Relaxed point defects in C2N2S (Cmce)

Each is one defect in a periodic cell, named by the atoms that it adds and removes. Nearby atoms may have rearranged, and its site needn't be the most stable one. Unless it was free, the lattice is the bulk crystal's, which may come from another functional.

B in place of one C atom (BC31N32S16, charge -1), loosely relaxed in r2SCAN+rVV10:
80
Lattice="8.8926 -6.9935 0 8.8926 6.9935 0 0 0 12.3304" pbc="T T T"
B 10.357 -5.799 1.526
C 7.741 -5.708 1.528
N 6.361 -2.851 1.509
N 11.261 -2.776 1.484
C 5.428 -2.15 1.544
C 14.657 -2.057 1.504
C 2.969 -2.024 1.487
C 12.164 -2.043 1.518
S 4.156 -0.844 1.548
N 2.435 0.401 1.47
N 15.708 0.577 1.483
N 6.789 0.669 1.477
N 11.095 0.693 1.465
C 7.703 1.388 1.511
C 10.202 1.437 1.499
S 8.935 2.557 1.546
N 11.071 4.113 1.452
N 6.638 4.17 1.464
S 9.005 -4.609 1.609
S 13.42 -0.907 1.56
S 8.888 -0.985 4.543
S 4.441 2.502 4.538
S 13.34 2.544 4.532
S 8.899 6.04 4.529
C 7.642 -2.121 4.643
C 10.143 -2.112 4.637
C 5.691 1.372 4.636
C 12.093 1.406 4.629
C 14.585 1.405 4.63
C 7.654 4.899 4.62
C 10.148 4.906 4.631
N 6.746 -2.856 4.726
N 11.051 -2.834 4.708
N 6.6 0.65 4.711
N 11.195 0.669 4.693
N 15.477 0.663 4.706
C 3.187 1.381 4.67
N 6.755 4.163 4.683
N 11.038 4.163 4.712
N 2.282 0.659 4.772
N 6.747 -4.155 7.629
N 11.038 -4.148 7.64
C 3.199 -1.391 7.649
N 2.299 -0.658 7.611
N 6.595 -0.654 7.634
N 11.19 -0.654 7.633
N 15.482 -0.657 7.625
N 6.743 2.844 7.63
N 11.038 2.841 7.628
S 8.895 -6.028 7.701
C 7.647 -4.89 7.661
C 10.142 -4.888 7.668
S 4.447 -2.529 7.702
S 13.335 -2.533 7.703
C 5.696 -1.391 7.664
C 12.088 -1.393 7.664
C 14.583 -1.393 7.657
S 8.888 0.967 7.705
C 7.64 2.105 7.663
C 10.138 2.105 7.66
N 2.143 -0.649 10.74
N 6.598 -4.137 10.828
N 15.62 -0.651 10.826
S 13.337 0.987 10.825
C 12.084 2.122 10.829
C 14.589 2.122 10.834
N 11.174 2.845 10.825
S 8.882 4.475 10.814
C 7.631 5.61 10.822
C 10.135 5.61 10.772
N 11.191 -4.115 10.854
S 8.88 -2.524 10.908
C 7.636 -1.376 10.881
C 10.131 -1.384 10.883
N 6.747 -0.627 10.854
N 11.03 -0.645 10.869
S 4.424 0.977 10.906
C 3.182 2.124 10.887
C 5.671 2.12 10.883
N 6.57 2.858 10.868

B in place of one C atom (BC31N32S16, charge +1), loosely relaxed in r2SCAN+rVV10:
80
Lattice="8.8926 -6.9935 0 8.8926 6.9935 0 0 0 12.3304" pbc="T T T"
S 9.059 -5.339 0.557
C 16.936 0.583 1.33
N 11.206 -3.822 1.416
C 12.004 -2.972 1.441
S 4.325 -1.831 1.406
S 13.191 -1.802 1.441
N 10.823 -0.461 1.396
N 11.238 3.109 1.437
C 12.085 3.907 1.426
C 5.687 -2.81 1.539
C 10.007 0.367 1.451
C 7.515 0.582 1.546
S 8.863 1.609 1.543
N 6.651 -3.456 1.637
N 6.532 -0.04 1.551
C 5.582 4.083 1.568
N 16.098 -0.155 1.67
N 6.498 3.373 1.662
B 10.342 -4.981 1.775
N 1.764 1.325 2.958
N 2.761 1.745 3.629
C 3.701 2.069 4.239
N 11.438 -2.254 4.393
N 11.374 1.26 4.424
N 11.368 4.895 4.403
C 10.498 -1.581 4.538
C 12.29 1.972 4.516
C 10.378 5.505 4.471
S 9.023 6.517 4.53
S 13.587 3.052 4.632
S 9.211 -0.504 4.705
C 14.776 1.852 4.7
N 7.106 -2.43 4.785
C 8 -1.687 4.76
N 6.983 1.116 4.768
N 15.625 1.06 4.752
C 6.117 1.887 4.846
S 4.861 3.007 4.966
C 7.92 5.319 4.974
N 7.093 4.543 5.23
N 2.282 0.163 7.392
C 9.896 -4.164 7.536
N 10.747 -3.372 7.468
C 3.112 -0.645 7.505
N 11.177 0.142 7.497
N 10.738 3.675 7.499
C 12.017 -0.655 7.611
C 9.909 2.865 7.606
S 8.729 -5.386 7.661
C 7.414 -4.324 7.707
N 6.486 -3.624 7.742
S 4.263 -1.877 7.662
C 5.58 -0.815 7.715
S 13.173 -1.878 7.799
C 14.494 -0.822 7.833
N 6.51 -0.118 7.767
S 8.769 1.624 7.763
N 15.421 -0.12 7.863
C 7.44 2.66 7.881
N 6.492 3.33 7.965
S 8.73 -2.945 10.551
C 9.91 -1.736 10.562
N 10.8 -0.989 10.599
N 11.124 2.482 10.642
N 11.205 -4.485 10.7
C 7.398 -1.924 10.732
C 3.151 1.7 10.707
C 11.994 1.711 10.687
S 4.29 0.452 10.768
S 13.174 0.506 10.775
C 14.502 1.555 10.826
N 6.564 -4.774 10.853
N 6.439 -1.282 10.866
C 5.633 1.48 10.854
N 6.576 2.154 10.942
S 8.743 3.963 10.872
N 1.864 -1.013 11.041
C 7.404 4.992 10.992
C 9.906 5.19 10.965
N 15.335 -1.352 11.075

B in place of one C atom (BC31N32S16, atomic moments summing to 0.7 μB), loosely relaxed in r2SCAN+rVV10:
80
Lattice="8.8926 -6.9935 0 8.8926 6.9935 0 0 0 12.3304" pbc="T T T"
N 6.536 -2.846 1.444
C 7.66 -5.588 1.53
N 11.279 -2.898 1.498
C 3.157 -2.121 1.52
C 5.624 -2.126 1.499
C 12.154 -2.132 1.523
C 14.65 -2.087 1.516
N 11.032 0.585 1.472
N 6.723 0.684 1.453
N 15.649 0.673 1.491
C 10.144 1.336 1.502
C 7.654 1.382 1.494
N 11.225 4.052 1.484
N 6.664 4.179 1.482
B 10.216 -5.606 1.574
S 8.909 -4.455 1.576
S 4.393 -0.967 1.566
S 13.382 -0.969 1.561
N 2.275 0.495 1.562
S 8.921 2.504 1.551
N 2.237 0.733 4.422
C 3.158 1.443 4.498
S 8.863 6.027 4.547
C 7.635 -2.107 4.637
S 8.869 -0.952 4.597
C 5.653 1.389 4.631
C 14.562 1.39 4.64
S 13.325 2.542 4.587
S 4.426 2.555 4.599
C 10.124 4.903 4.631
N 6.747 -2.858 4.668
N 11.039 -2.801 4.693
C 10.134 -2.072 4.652
N 6.545 0.646 4.677
N 15.455 0.646 4.68
N 11.163 0.683 4.698
C 12.068 1.413 4.65
N 6.728 4.148 4.743
N 11.036 4.185 4.699
C 7.626 4.883 4.667
N 11.042 -4.153 7.634
N 6.73 -4.147 7.629
C 3.196 -1.373 7.646
N 6.601 -0.65 7.622
N 11.188 -0.653 7.64
N 15.49 -0.651 7.649
N 2.301 -0.632 7.601
N 6.739 2.838 7.636
N 11.044 2.854 7.639
S 8.883 -6.015 7.706
C 7.628 -4.885 7.663
C 10.139 -4.885 7.665
S 4.442 -2.514 7.702
S 13.339 -2.523 7.719
C 5.699 -1.384 7.654
C 12.086 -1.39 7.673
C 14.594 -1.391 7.678
S 8.897 0.976 7.716
C 7.641 2.106 7.67
C 10.148 2.113 7.67
S 8.91 -2.558 10.825
C 7.662 -1.416 10.839
N 6.771 -0.669 10.834
S 4.476 0.954 10.785
S 13.327 0.989 10.799
C 5.732 2.084 10.828
C 12.084 2.134 10.839
C 14.593 2.108 10.84
S 8.887 4.486 10.816
N 6.617 -4.171 10.868
N 11.211 -4.18 10.911
C 10.157 -1.415 10.854
N 11.049 -0.669 10.868
N 15.608 -0.659 10.88
N 2.113 -0.599 10.937
C 3.223 2.084 10.856
N 6.623 2.831 10.856
N 11.187 2.874 10.866
C 7.623 5.608 10.855
C 10.118 5.644 10.885

P in place of one C atom (C31N32PS16, charge +1), loosely relaxed in r2SCAN+rVV10:
80
Lattice="8.8926 -6.9935 0 8.8926 6.9935 0 0 0 12.3304" pbc="T T T"
P 10.938 -4.599 1.275
N 6.322 -3.022 1.296
N 11.602 -2.895 1.322
C 8.18 -5.383 1.374
S 8.941 -3.88 1.393
C 12.439 -2.089 1.446
N 16.425 0.64 1.373
N 6.823 3.993 1.409
C 5.56 -2.162 1.475
C 14.876 -2.201 1.493
N 7.074 0.398 1.472
N 11.358 0.493 1.463
C 7.966 1.144 1.523
C 10.457 1.226 1.528
S 13.693 -0.987 1.586
S 9.175 2.325 1.61
N 11.089 4.481 1.606
C 3.13 -1.821 1.671
S 4.517 -0.852 1.734
N 2.781 1.307 1.967
N 15.351 0.651 4.433
N 10.922 -2.85 4.464
C 10.027 -2.108 4.529
C 14.466 1.404 4.495
N 6.617 -2.806 4.55
C 7.525 -2.079 4.561
S 8.791 -0.955 4.602
S 13.223 2.551 4.59
N 6.629 4.186 4.581
C 7.543 4.906 4.602
S 8.808 6.029 4.637
N 6.551 0.679 4.706
N 11.086 0.661 4.687
C 5.631 1.39 4.704
C 11.978 1.408 4.659
S 4.356 2.496 4.698
N 10.928 4.131 4.832
C 10.04 4.878 4.76
C 3.122 1.356 4.882
N 2.225 0.633 5.039
N 6.819 -4.122 7.454
N 15.512 -0.609 7.459
C 7.698 -4.874 7.57
S 4.479 -2.533 7.637
C 5.711 -1.374 7.593
C 14.62 -1.345 7.579
N 11.188 -0.658 7.6
N 6.599 -0.622 7.581
S 8.914 1.008 7.642
S 8.925 -6.029 7.733
C 12.109 -1.363 7.672
C 10.191 2.115 7.695
C 7.682 2.165 7.66
N 11.107 2.83 7.731
N 6.791 2.913 7.68
S 13.38 -2.471 7.783
C 3.222 -1.407 7.768
N 2.339 -0.658 7.875
C 10.157 -4.901 8.013
N 11.03 -4.16 8.239
S 8.679 -2.549 10.28
N 6.424 -4.204 10.584
C 7.403 -1.5 10.606
C 9.916 -1.443 10.594
S 4.242 0.732 10.559
C 14.411 2.064 10.648
S 13.138 0.954 10.716
C 5.454 1.915 10.724
N 6.507 -0.781 10.774
N 10.839 -0.772 10.822
N 15.403 -0.753 10.816
N 6.299 2.706 10.83
S 8.7 4.413 10.842
C 7.434 5.533 10.819
C 11.907 2.1 10.868
C 9.929 5.568 10.916
N 1.919 -0.671 10.958
N 11.01 2.829 10.993
C 3.069 1.77 11.111
N 11.199 -4.567 11.715

P in place of one C atom (C31N32PS16, charge -1), loosely relaxed in r2SCAN+rVV10:
80
Lattice="8.8926 -6.9935 0 8.8926 6.9935 0 0 0 12.3304" pbc="T T T"
N 6.14 -3.002 0.972
C 5.299 -2.28 1.322
N 10.915 3.933 1.269
N 15.707 0.455 1.39
C 7.642 -5.713 1.495
N 11.111 -2.677 1.52
C 14.495 -2.139 1.498
C 12.038 -1.973 1.534
S 13.351 -0.9 1.53
N 10.91 0.611 1.511
C 9.963 1.285 1.518
S 8.677 2.378 1.516
N 6.391 4 1.475
C 11.74 4.716 1.516
S 8.769 -4.517 1.599
N 6.543 0.487 1.607
C 7.451 1.215 1.576
P 1.913 1.261 1.647
S 4.087 -1.178 1.832
N 1.809 -0.041 2.406
S 8.929 5.898 3.598
C 10.21 4.977 4.206
N 6.771 -2.669 4.426
C 7.748 4.926 4.431
C 7.725 -2.005 4.477
C 14.595 1.545 4.519
S 13.349 2.686 4.458
S 9.025 -0.93 4.559
N 15.485 0.798 4.583
C 12.119 1.537 4.622
N 11.083 4.336 4.633
C 10.238 -2.102 4.663
N 11.26 0.761 4.736
S 4.637 2.626 4.73
N 11.142 -2.826 4.769
N 6.864 0.848 4.758
C 5.948 1.565 4.751
N 6.829 4.332 4.83
C 3.475 1.432 5.037
N 2.621 0.679 5.273
N 6.648 -4.1 7.348
C 7.524 -4.86 7.433
S 8.745 -6.02 7.579
S 4.3 -2.519 7.636
C 5.518 -1.347 7.638
N 6.401 -0.589 7.638
N 10.992 -0.647 7.642
N 15.276 -0.552 7.578
C 10 2.124 7.642
N 10.916 2.838 7.593
C 9.993 -4.888 7.695
C 11.904 -1.365 7.702
C 14.395 -1.306 7.653
S 8.726 1.012 7.708
C 7.498 2.173 7.715
N 6.601 2.913 7.735
N 10.872 -4.132 7.789
S 13.177 -2.472 7.785
C 3.028 -1.43 7.832
N 2.117 -0.723 7.977
N 6.947 -4.293 10.565
C 14.883 2.045 10.651
C 12.402 2.277 10.721
N 11.559 3.078 10.687
S 9.123 -2.496 10.838
N 15.662 -0.819 10.755
S 13.541 1.028 10.761
S 9.091 4.52 10.809
C 7.734 5.526 10.787
N 11.559 -3.949 10.861
C 7.805 -1.441 10.852
C 10.291 -1.277 10.873
N 6.876 -0.742 10.863
N 11.143 -0.484 10.887
S 4.621 0.973 10.934
C 5.962 1.998 10.898
C 3.49 2.224 10.895
N 6.906 2.677 10.87
C 10.225 5.761 10.982
N 2.163 -0.43 11.115

P in place of one C atom (C31N32PS16, atomic moments summing to 0.7 μB), loosely relaxed in r2SCAN+rVV10:
80
Lattice="8.8926 -6.9935 0 8.8926 6.9935 0 0 0 12.3304" pbc="T T T"
P 1.095 0.492 1.409
C 7.362 -5.582 1.503
N 11.139 -2.996 1.486
N 6.753 -2.743 1.454
C 12.02 -2.237 1.515
C 3.334 -2.062 1.518
C 14.522 -2.085 1.501
C 5.83 -2.038 1.503
S 13.204 -1.027 1.549
N 10.99 0.688 1.476
N 6.764 0.772 1.475
N 15.278 0.778 1.467
N 2.565 0.948 1.455
C 7.647 1.526 1.516
C 10.128 1.467 1.518
N 6.58 4.238 1.467
N 11.306 4.219 1.482
S 8.795 -4.712 1.56
S 4.577 -0.911 1.577
S 8.914 2.643 1.575
S 8.881 -0.985 4.584
C 5.66 1.359 4.643
C 12.092 1.37 4.647
S 4.42 2.506 4.59
S 13.344 2.505 4.595
N 6.739 -2.865 4.7
N 11.04 -2.843 4.717
C 7.636 -2.126 4.65
C 10.137 -2.113 4.658
N 6.561 0.625 4.687
N 11.187 0.64 4.686
N 15.494 0.637 4.714
N 2.25 0.661 4.711
C 3.157 1.387 4.661
C 14.594 1.371 4.662
N 6.731 4.119 4.679
N 11.031 4.14 4.689
C 7.626 4.861 4.665
C 10.128 4.873 4.672
S 8.871 6.006 4.671
N 6.739 -4.164 7.643
N 11.044 -4.159 7.647
C 3.197 -1.403 7.647
N 2.296 -0.67 7.605
N 6.597 -0.668 7.645
N 11.193 -0.663 7.644
N 15.495 -0.675 7.633
N 6.746 2.826 7.632
N 11.038 2.83 7.628
S 8.893 -6.031 7.724
C 7.641 -4.897 7.68
C 10.143 -4.894 7.679
S 4.446 -2.542 7.707
S 13.339 -2.542 7.711
C 5.698 -1.405 7.671
C 12.091 -1.402 7.673
C 14.592 -1.408 7.666
S 8.894 0.949 7.708
C 7.643 2.088 7.662
C 10.141 2.091 7.66
S 8.866 4.464 10.744
N 2.133 -0.663 10.787
S 4.445 0.993 10.783
S 13.319 0.997 10.812
C 3.185 2.118 10.833
C 5.687 2.136 10.841
C 12.055 2.117 10.844
C 14.556 2.15 10.845
C 7.638 5.627 10.815
C 10.13 5.589 10.758
N 11.169 -4.151 10.858
N 6.559 -4.102 10.867
S 8.882 -2.513 10.873
C 7.645 -1.361 10.879
C 10.146 -1.39 10.884
N 11.046 -0.653 10.886
N 6.756 -0.612 10.875
N 15.649 -0.609 10.863
N 11.15 2.847 10.862
N 6.577 2.883 10.868

P in place of one C atom (C31N32PS16, charge +1), loosely relaxed in HSE06:
80
Lattice="8.8926 -6.9935 0 8.8926 6.9935 0 0 0 12.3304" pbc="T T T"
P 10.922 -4.584 1.281
N 6.286 -3.035 1.296
N 11.621 -2.907 1.326
C 8.193 -5.372 1.362
S 8.963 -3.881 1.375
C 12.447 -2.101 1.445
N 16.455 0.65 1.362
N 6.813 3.996 1.417
C 5.538 -2.171 1.469
C 14.875 -2.199 1.492
N 7.098 0.375 1.473
N 11.358 0.478 1.482
C 7.978 1.123 1.524
C 10.46 1.206 1.534
S 13.687 -0.992 1.577
S 9.182 2.305 1.601
N 11.071 4.497 1.607
C 3.112 -1.816 1.662
S 4.501 -0.858 1.721
N 2.742 1.31 1.965
N 15.329 0.643 4.392
N 10.906 -2.854 4.468
N 6.641 -2.815 4.534
C 10.022 -2.111 4.539
C 14.457 1.398 4.468
C 7.539 -2.087 4.561
S 8.792 -0.955 4.617
S 13.226 2.551 4.581
N 6.651 4.183 4.58
C 7.556 4.902 4.604
S 8.811 6.031 4.632
N 6.541 0.681 4.69
N 11.105 0.658 4.682
C 5.629 1.391 4.706
C 11.987 1.405 4.651
S 4.361 2.501 4.703
N 10.909 4.122 4.833
C 10.033 4.873 4.76
C 3.134 1.358 4.889
N 2.243 0.637 5.041
N 6.849 -4.104 7.442
N 15.484 -0.595 7.459
C 7.716 -4.86 7.559
S 4.474 -2.534 7.628
C 5.695 -1.367 7.588
C 14.6 -1.331 7.578
N 11.195 -0.67 7.615
N 6.571 -0.613 7.579
S 8.912 1.008 7.648
S 8.929 -6.025 7.72
C 12.113 -1.369 7.681
C 10.183 2.118 7.705
C 7.7 2.184 7.675
N 11.094 2.827 7.747
N 6.821 2.933 7.698
S 13.381 -2.478 7.786
C 3.222 -1.41 7.775
N 2.346 -0.665 7.891
C 10.157 -4.903 8.017
N 11.022 -4.172 8.257
S 8.665 -2.549 10.299
N 6.418 -4.215 10.565
C 7.41 -1.474 10.602
C 9.913 -1.457 10.607
S 4.238 0.753 10.579
C 14.41 2.059 10.637
S 13.148 0.942 10.72
C 5.456 1.924 10.719
N 6.516 -0.763 10.766
N 10.83 -0.792 10.842
N 15.404 -0.771 10.794
N 6.301 2.705 10.82
S 8.707 4.418 10.838
C 7.431 5.521 10.805
C 11.932 2.102 10.872
C 9.912 5.593 10.917
N 1.885 -0.636 10.96
N 11.045 2.834 10.992
C 3.066 1.778 11.145
N 11.198 -4.555 11.737

P in place of one C atom (C31N32PS16, atomic moments summing to 0.7 μB), loosely relaxed in HSE06:
80
Lattice="8.8926 -6.9935 0 8.8926 6.9935 0 0 0 12.3304" pbc="T T T"
P 1.076 0.516 1.408
C 7.369 -5.595 1.516
N 11.157 -2.996 1.5
N 6.745 -2.742 1.47
C 12.029 -2.236 1.523
C 3.345 -2.053 1.533
C 14.525 -2.085 1.513
C 5.831 -2.038 1.516
N 10.975 0.684 1.492
N 6.778 0.771 1.493
N 15.287 0.776 1.484
N 2.549 0.938 1.464
C 7.655 1.521 1.529
C 10.123 1.464 1.528
N 6.577 4.244 1.484
N 11.325 4.231 1.5
S 8.789 -4.705 1.572
S 13.209 -1.029 1.553
S 4.584 -0.905 1.575
S 8.915 2.64 1.576
C 7.642 -2.13 4.64
C 10.132 -2.116 4.648
S 8.881 -0.986 4.583
C 5.652 1.354 4.637
C 12.097 1.367 4.637
S 4.417 2.504 4.592
S 13.345 2.503 4.596
N 6.752 -2.867 4.683
N 11.028 -2.844 4.701
N 6.544 0.621 4.673
N 11.199 0.639 4.67
N 15.481 0.633 4.704
N 2.261 0.657 4.697
C 3.161 1.381 4.653
C 14.589 1.365 4.658
N 6.744 4.119 4.665
N 11.018 4.137 4.677
C 7.631 4.859 4.659
C 10.123 4.867 4.669
S 8.873 6.003 4.657
N 2.308 -0.67 7.621
N 6.755 2.825 7.648
N 11.026 2.83 7.646
S 8.892 -6.028 7.73
C 7.644 -4.893 7.692
C 10.137 -4.889 7.689
N 6.749 -4.164 7.661
N 11.031 -4.157 7.663
S 4.447 -2.54 7.714
S 13.337 -2.54 7.719
C 3.202 -1.401 7.658
C 5.693 -1.402 7.682
C 12.095 -1.398 7.685
C 14.586 -1.406 7.68
N 6.585 -0.668 7.662
N 11.204 -0.662 7.661
N 15.482 -0.676 7.653
S 8.892 0.951 7.716
C 7.646 2.089 7.675
C 10.136 2.092 7.673
S 8.865 4.464 10.734
N 11.181 -4.153 10.835
N 6.539 -4.099 10.849
N 2.122 -0.668 10.779
N 15.664 -0.609 10.843
S 4.446 0.993 10.771
S 13.318 0.996 10.803
C 3.19 2.118 10.814
C 5.678 2.143 10.822
C 12.058 2.118 10.83
C 14.545 2.154 10.832
N 11.16 2.844 10.845
N 6.561 2.888 10.847
C 7.644 5.627 10.797
C 10.125 5.586 10.754
S 8.882 -2.515 10.861
C 7.654 -1.357 10.864
C 10.138 -1.388 10.87
N 11.032 -0.655 10.868
N 6.772 -0.61 10.857

P in place of one C atom (C31N32PS16, charge -1), loosely relaxed in HSE06:
80
Lattice="8.8926 -6.9935 0 8.8926 6.9935 0 0 0 12.3304" pbc="T T T"
N 6.099 -3.01 0.965
C 5.271 -2.285 1.319
N 10.902 3.94 1.287
N 15.742 0.437 1.4
C 7.67 -5.735 1.506
N 11.15 -2.674 1.54
C 14.516 -2.136 1.507
C 12.071 -1.975 1.546
S 13.377 -0.897 1.531
N 10.908 0.612 1.525
C 9.966 1.281 1.522
S 8.679 2.371 1.511
N 6.398 4 1.49
C 11.724 4.72 1.519
S 8.781 -4.531 1.607
N 6.565 0.474 1.604
C 7.461 1.204 1.571
P 1.898 1.255 1.638
S 4.067 -1.175 1.825
N 1.809 -0.039 2.409
S 8.926 5.897 3.622
C 10.198 4.965 4.22
N 6.778 -2.668 4.401
C 7.745 4.941 4.44
C 7.723 -2.006 4.462
C 14.586 1.549 4.52
S 13.343 2.687 4.462
S 9.021 -0.933 4.557
N 15.466 0.802 4.583
C 12.119 1.537 4.622
N 11.063 4.316 4.635
C 10.227 -2.108 4.656
N 11.267 0.763 4.729
S 4.634 2.625 4.739
N 11.12 -2.835 4.757
N 6.855 0.859 4.756
C 5.94 1.565 4.756
N 6.838 4.342 4.839
C 3.477 1.434 5.046
N 2.634 0.68 5.286
C 7.523 -4.854 7.435
N 6.657 -4.093 7.355
S 8.74 -6.013 7.57
S 4.297 -2.513 7.632
C 5.506 -1.335 7.648
N 15.263 -0.542 7.584
C 9.986 2.132 7.648
N 10.894 2.845 7.605
C 9.981 -4.878 7.697
C 11.908 -1.355 7.705
C 14.393 -1.299 7.656
N 6.376 -0.574 7.656
N 11.002 -0.64 7.652
S 8.719 1.016 7.706
C 7.493 2.174 7.714
N 6.607 2.915 7.734
N 10.851 -4.124 7.797
S 13.177 -2.461 7.78
C 3.027 -1.425 7.826
N 2.122 -0.722 7.973
N 6.952 -4.315 10.543
C 14.893 2.032 10.64
N 15.677 -0.833 10.746
C 12.415 2.285 10.721
N 11.588 3.092 10.687
N 11.597 -3.935 10.847
S 9.131 -2.505 10.836
C 7.81 -1.457 10.836
N 6.885 -0.766 10.838
S 13.543 1.032 10.762
S 9.101 4.516 10.813
C 7.744 5.519 10.783
C 10.278 -1.268 10.865
N 11.113 -0.468 10.873
S 4.622 0.966 10.931
C 5.963 1.987 10.89
C 3.509 2.23 10.886
N 6.903 2.658 10.861
C 10.218 5.77 10.973
N 2.145 -0.418 11.098
